Relaxed structures: P63/mmc Mg(0001) on P63/mmc C(0001)

13 cells of Mg(0001) on 21 of C(0001), with [52-70] along [3-2-10]; the film is strained by −0.6% and −0.6% in the plane and +0.4% along its normal. The learned potential PET-MAD placed the film on the substrate, for up to three pairs of terminations. DFT then relaxed up to 6 Å on each side of the interface, with the rest of the substrate held and the rest of the film rigid, and the same atoms of each slab alone.

The interface (C168Mg65), relaxed in r2SCAN+rVV10:
233
Lattice="-3.684 10.6348 0 -7.368 -8.5078 0 0 0 38.4" pbc="T T F"
C -7.387 -7.094 7.114
C -6.159 -6.386 7.114
C -6.159 -4.967 7.114
C -7.387 -4.259 7.114
C -4.931 -4.259 7.114
C -7.387 -2.84 7.114
C -4.931 -2.84 7.114
C -2.475 -2.84 7.114
C -8.615 -2.132 7.114
C -6.159 -2.132 7.114
C -3.703 -2.132 7.114
C -8.615 -0.713 7.114
C -6.159 -0.713 7.114
C -3.703 -0.713 7.114
C -1.247 -0.713 7.114
C -9.843 -0.005 7.114
C -7.387 -0.005 7.114
C -4.931 -0.005 7.114
C -2.475 -0.005 7.114
C -0.019 -0.005 7.114
C -9.843 1.414 7.114
C -7.387 1.413 7.114
C -4.931 1.413 7.114
C -2.475 1.413 7.114
C -8.615 2.122 7.114
C -6.159 2.122 7.114
C -3.703 2.122 7.114
C -1.247 2.122 7.114
C -8.615 3.54 7.114
C -6.159 3.541 7.114
C -3.703 3.541 7.114
C -1.247 3.541 7.114
C -7.387 4.249 7.114
C -4.931 4.249 7.114
C -2.475 4.249 7.114
C -7.387 5.668 7.114
C -4.931 5.668 7.114
C -2.475 5.668 7.114
C -6.159 6.376 7.114
C -3.703 6.376 7.114
C -3.703 7.794 7.114
C -4.931 8.503 7.114
C -6.146 -6.383 10.617
C -7.374 -5.674 10.618
C -4.918 -5.674 10.618
C -7.374 -4.256 10.617
C -4.918 -4.256 10.617
C -8.602 -3.547 10.618
C -6.146 -3.547 10.618
C -3.69 -3.547 10.618
C -8.602 -2.129 10.617
C -6.146 -2.129 10.617
C -3.69 -2.129 10.617
C -7.374 -1.42 10.618
C -4.918 -1.42 10.618
C -2.462 -1.42 10.618
C -9.83 -0.002 10.617
C -7.374 -0.002 10.617
C -4.918 -0.002 10.617
C -2.462 -0.002 10.617
C -0.006 -0.002 10.617
C -8.602 0.707 10.618
C -6.146 0.707 10.618
C -3.69 0.707 10.618
C -1.234 0.707 10.618
C -8.602 2.125 10.617
C -6.146 2.125 10.617
C -3.69 2.125 10.617
C -1.234 2.125 10.617
C -9.83 2.834 10.618
C -7.374 2.834 10.618
C -4.918 2.834 10.618
C -2.462 2.834 10.618
C -7.374 4.252 10.617
C -4.918 4.252 10.617
C -2.462 4.252 10.617
C -6.146 4.961 10.618
C -3.69 4.961 10.618
C -6.146 6.379 10.617
C -3.69 6.379 10.617
C -4.918 7.088 10.618
C -2.462 7.088 10.618
C -4.918 8.506 10.617
C -3.69 9.214 10.618
C -7.32 -7.126 13.987
C -6.092 -6.416 13.988
C -8.55 -5 13.99
C -6.095 -4.998 13.991
C -7.323 -4.29 13.99
C -4.866 -4.291 13.991
C -7.321 -2.872 13.989
C -4.865 -2.873 13.989
C -8.549 -2.163 13.988
C -6.093 -2.162 13.989
C -3.638 -2.163 13.989
C -8.549 -0.746 13.989
C -6.094 -0.744 13.991
C -3.638 -0.745 13.989
C -1.181 -0.745 13.987
C -9.777 -0.037 13.989
C -7.322 -0.036 13.992
C -4.865 -0.036 13.989
C -2.409 -0.037 13.987
C -9.777 1.381 13.986
C -7.323 1.382 13.99
C -4.867 1.382 13.989
C -2.409 1.38 13.986
C -11.005 2.09 13.986
C -8.55 2.092 13.989
C -6.095 2.091 13.99
C -3.638 2.089 13.988
C -1.181 2.09 13.989
C -8.548 3.51 13.989
C -6.092 3.509 13.992
C -3.636 3.507 13.991
C -7.319 4.218 13.992
C -4.864 4.217 13.992
C -2.409 4.217 13.991
C -7.321 5.636 13.991
C -4.865 5.635 13.989
C -2.409 5.636 13.99
C -6.093 6.344 13.989
C -3.637 6.344 13.989
C -6.094 7.762 13.986
C -3.639 7.763 13.989
C -4.867 8.472 13.986
C -6.053 -6.416 17.323
C -7.281 -5.708 17.322
C -7.281 -4.29 17.326
C -4.824 -4.291 17.328
C -8.509 -3.582 17.327
C -6.052 -3.583 17.332
C -3.595 -3.583 17.323
C -8.508 -2.164 17.326
C -6.052 -2.165 17.329
C -3.594 -2.164 17.315
C -9.736 -1.455 17.325
C -7.28 -1.456 17.329
C -4.823 -1.456 17.322
C -2.367 -1.454 17.311
C -9.738 -0.037 17.319
C -7.282 -0.038 17.328
C -4.824 -0.037 17.321
C -2.368 -0.036 17.311
C -8.509 0.671 17.322
C -6.053 0.669 17.328
C -3.596 0.672 17.316
C -1.141 0.674 17.306
C -10.966 2.091 17.307
C -8.511 2.09 17.323
C -6.054 2.088 17.334
C -3.598 2.091 17.321
C -1.142 2.092 17.316
C -9.739 2.8 17.321
C -7.282 2.797 17.331
C -4.827 2.797 17.328
C -2.37 2.799 17.323
C -7.281 4.215 17.333
C -4.825 4.216 17.33
C -2.369 4.217 17.327
C -8.507 4.926 17.327
C -6.053 4.924 17.332
C -3.597 4.926 17.328
C -6.052 6.342 17.326
C -3.596 6.345 17.323
C -4.824 7.052 17.317
C -4.825 8.47 17.309
C -3.597 9.18 17.31
Mg -7.081 -6.492 21.103
Mg -8.781 -3.874 21.101
Mg -5.664 -3.71 21.1
Mg -7.365 -1.093 21.099
Mg -4.248 -0.929 21.104
Mg -1.13 -0.766 21.106
Mg -9.064 1.525 21.102
Mg -5.948 1.689 21.099
Mg -2.831 1.853 21.103
Mg -7.648 4.307 21.098
Mg -4.531 4.47 21.099
Mg -6.231 7.087 21.102
Mg -3.113 7.251 21.103
Mg -7.158 -4.688 23.744
Mg -4.041 -4.525 23.744
Mg -8.858 -2.071 23.744
Mg -5.741 -1.907 23.744
Mg -2.624 -1.744 23.745
Mg -7.441 0.71 23.743
Mg -4.324 0.875 23.744
Mg -1.207 1.038 23.745
Mg -9.141 3.328 23.744
Mg -6.024 3.492 23.743
Mg -2.907 3.656 23.744
Mg -4.607 6.273 23.744
Mg -3.19 9.055 23.745
Mg -7.071 -6.486 26.356
Mg -8.772 -3.868 26.356
Mg -5.654 -3.704 26.356
Mg -7.355 -1.086 26.356
Mg -4.237 -0.923 26.356
Mg -1.12 -0.759 26.356
Mg -9.055 1.531 26.356
Mg -5.938 1.695 26.356
Mg -2.821 1.859 26.356
Mg -7.638 4.313 26.356
Mg -4.521 4.476 26.356
Mg -6.221 7.094 26.356
Mg -3.104 7.258 26.356
Mg -7.164 -4.686 28.96
Mg -4.047 -4.522 28.96
Mg -8.864 -2.068 28.96
Mg -5.747 -1.904 28.96
Mg -2.63 -1.74 28.96
Mg -7.447 0.714 28.96
Mg -4.33 0.877 28.96
Mg -1.213 1.041 28.96
Mg -9.148 3.331 28.96
Mg -6.031 3.495 28.96
Mg -2.913 3.659 28.96
Mg -4.614 6.277 28.96
Mg -3.197 9.058 28.96
Mg -7.071 -6.486 31.585
Mg -8.772 -3.868 31.585
Mg -5.654 -3.704 31.585
Mg -7.355 -1.086 31.585
Mg -4.238 -0.923 31.585
Mg -1.12 -0.759 31.585
Mg -9.055 1.531 31.585
Mg -5.938 1.695 31.585
Mg -2.821 1.859 31.585
Mg -7.638 4.313 31.585
Mg -4.521 4.476 31.585
Mg -6.221 7.094 31.585
Mg -3.104 7.258 31.585

The strained slab of P63/mmc Mg(0001) alone (Mg65), relaxed in r2SCAN+rVV10:
65
Lattice="-3.684 10.6348 0 -7.368 -8.5078 0 0 0 24" pbc="T T F"
Mg -7.075 -6.491 6.773
Mg -8.778 -3.873 6.777
Mg -5.658 -3.71 6.774
Mg -7.359 -1.092 6.773
Mg -4.242 -0.929 6.774
Mg -1.126 -0.765 6.774
Mg -9.061 1.526 6.773
Mg -5.942 1.688 6.775
Mg -2.825 1.853 6.777
Mg -7.643 4.305 6.777
Mg -4.528 4.469 6.776
Mg -6.225 7.089 6.771
Mg -3.111 7.252 6.775
Mg -7.167 -4.69 9.399
Mg -4.049 -4.529 9.401
Mg -8.868 -2.073 9.4
Mg -5.75 -1.909 9.399
Mg -2.634 -1.746 9.399
Mg -7.452 0.708 9.399
Mg -4.333 0.872 9.4
Mg -1.215 1.034 9.399
Mg -9.151 3.326 9.4
Mg -6.033 3.488 9.402
Mg -2.914 3.653 9.399
Mg -4.617 6.269 9.4
Mg -3.201 9.051 9.4
Mg -7.072 -6.492 11.999
Mg -8.772 -3.874 11.999
Mg -5.655 -3.71 11.999
Mg -7.355 -1.093 11.999
Mg -4.238 -0.929 11.999
Mg -1.121 -0.765 11.999
Mg -9.055 1.525 11.999
Mg -5.938 1.689 11.999
Mg -2.821 1.853 11.999
Mg -7.638 4.307 11.999
Mg -4.521 4.47 11.999
Mg -6.222 7.088 11.999
Mg -3.104 7.252 11.999
Mg -7.165 -4.692 14.604
Mg -4.047 -4.528 14.604
Mg -8.865 -2.074 14.604
Mg -5.748 -1.91 14.604
Mg -2.63 -1.747 14.604
Mg -7.448 0.707 14.604
Mg -4.331 0.871 14.604
Mg -1.214 1.035 14.604
Mg -9.148 3.325 14.604
Mg -6.031 3.489 14.604
Mg -2.914 3.652 14.604
Mg -4.614 6.27 14.604
Mg -3.197 9.052 14.604
Mg -7.072 -6.492 17.229
Mg -8.772 -3.874 17.229
Mg -5.655 -3.71 17.229
Mg -7.355 -1.093 17.229
Mg -4.238 -0.929 17.229
Mg -1.121 -0.765 17.229
Mg -9.056 1.525 17.229
Mg -5.938 1.689 17.229
Mg -2.821 1.852 17.229
Mg -7.639 4.307 17.229
Mg -4.521 4.47 17.229
Mg -6.222 7.088 17.229
Mg -3.104 7.252 17.229
